Relaxed structures: Fm-3m MgS(100) on I41/a CaZnF4(001)

2 cells of MgS(100) on 1 of CaZnF4(001), with [010] along [100]; the film is strained by +1.1% and +1.1% in the plane and −0.4% along its normal. The learned potential PET-MAD placed the film on the substrate, for up to three pairs of terminations. DFT then relaxed up to 6 Å on each side of the interface, with the rest of the substrate held and the rest of the film rigid, and the same atoms of each slab alone.

The interface (7 Ca, 28 F, 14 Mg, 14 S and 7 Zn atoms), relaxed in r2SCAN+rVV10:
70
Lattice="5.2394 0 0 0 5.2394 0 0 0 50.4" pbc="T T F"
F 1.107 1.304 7.404
F 4.13 3.938 7.405
Zn 5.238 0.001 8.211
Ca 2.618 2.621 8.412
F 3.884 0.942 9.253
F 1.35 4.298 9.256
F 1.386 1.712 10.164
F 3.85 3.537 10.163
Ca 2.618 0.003 11.067
Zn 5.237 2.623 11.123
F 4.291 1.244 12.074
F 0.95 3.996 12.073
F 1.665 1.271 12.84
F 3.575 3.968 12.84
Ca 0 0 13.838
Zn 2.62 2.62 13.838
F 3.968 1.665 14.836
F 1.271 3.575 14.836
F 1.271 0.955 15.57
F 3.968 4.285 15.57
Zn 2.62 0 16.568
Ca 0 2.62 16.568
F 3.575 1.348 17.567
F 1.665 3.891 17.567
F 0.955 1.348 18.3
F 4.285 3.891 18.3
Zn 0 0 19.298
Ca 2.62 2.62 19.298
F 3.891 0.955 20.297
F 1.348 4.285 20.297
F 3.902 3.579 21.021
F 1.38 1.673 21.078
Zn 5.23 2.63 22.033
Ca 2.641 5.225 22.045
F 4.407 1.131 22.918
F 1.012 3.943 23.01
F 3.675 3.812 23.748
F 1.796 1.314 23.895
Ca 0.038 5.196 24.632
Zn 2.688 2.609 25.016
F 4.546 1.941 25.529
F 1.924 4.384 25.591
S 2.049 1.951 27.345
Mg 4.694 2.001 27.479
Mg 2.059 4.606 27.51
S 4.652 4.599 27.459
Mg 2.073 1.994 30.017
S 4.689 1.991 30.029
S 2.058 4.61 30.039
Mg 4.68 4.613 30.009
S 2.064 1.99 32.608
Mg 4.683 1.99 32.608
Mg 2.064 4.61 32.608
S 4.683 4.61 32.608
Mg 2.064 1.99 35.187
S 4.683 1.99 35.187
S 2.064 4.61 35.187
Mg 4.683 4.61 35.187
S 2.064 1.99 37.765
Mg 4.683 1.99 37.765
Mg 2.064 4.61 37.765
S 4.683 4.61 37.765
S 4.683 1.987 40.313
S 2.063 4.607 40.313
Mg 2.065 1.99 40.389
Mg 4.685 4.61 40.389
Mg 4.683 1.99 42.807
Mg 2.063 4.61 42.807
S 2.063 1.988 42.986
S 4.683 4.607 42.986

The strained slab of Fm-3m MgS(100) alone (14 Mg and 14 S atoms), relaxed in r2SCAN+rVV10:
28
Lattice="5.2394 0 0 0 5.2394 0 0 0 28.8" pbc="T T F"
S 2.057 1.984 6.587
S 4.676 4.604 6.587
Mg 4.676 1.985 6.77
Mg 2.056 4.605 6.77
Mg 2.057 1.986 9.197
Mg 4.677 4.606 9.197
S 4.676 1.986 9.261
S 2.057 4.605 9.261
S 2.057 1.988 11.821
Mg 4.677 1.988 11.821
Mg 2.057 4.608 11.821
S 4.677 4.608 11.821
Mg 2.057 1.988 14.4
S 4.677 1.988 14.4
S 2.057 4.608 14.4
Mg 4.677 4.608 14.4
S 2.057 1.988 16.978
Mg 4.677 1.988 16.978
Mg 2.057 4.608 16.978
S 4.677 4.608 16.978
S 4.676 1.986 19.527
S 2.057 4.605 19.527
Mg 2.059 1.988 19.602
Mg 4.678 4.608 19.602
Mg 4.676 1.989 22.02
Mg 2.056 4.608 22.02
S 2.057 1.986 22.199
S 4.677 4.606 22.199
